Relaxed crystal structures

AlPO4 (Pnma), relaxed in r2SCAN:
{"group": "Pnma", "cell": {"a": 9.515, "b": 5.544, "c": 4.605}, "sites": [["Al", "4c", 0.2716, 0.25, 0.9528], ["P", "4c", 0.0913, 0.25, 0.4038], ["O", "4c", 0.117, 0.25, 0.7266], ["O", "4c", 0.4356, 0.25, 0.1587], ["O", "8d", 0.1706, 0.0379, 0.2484]]}
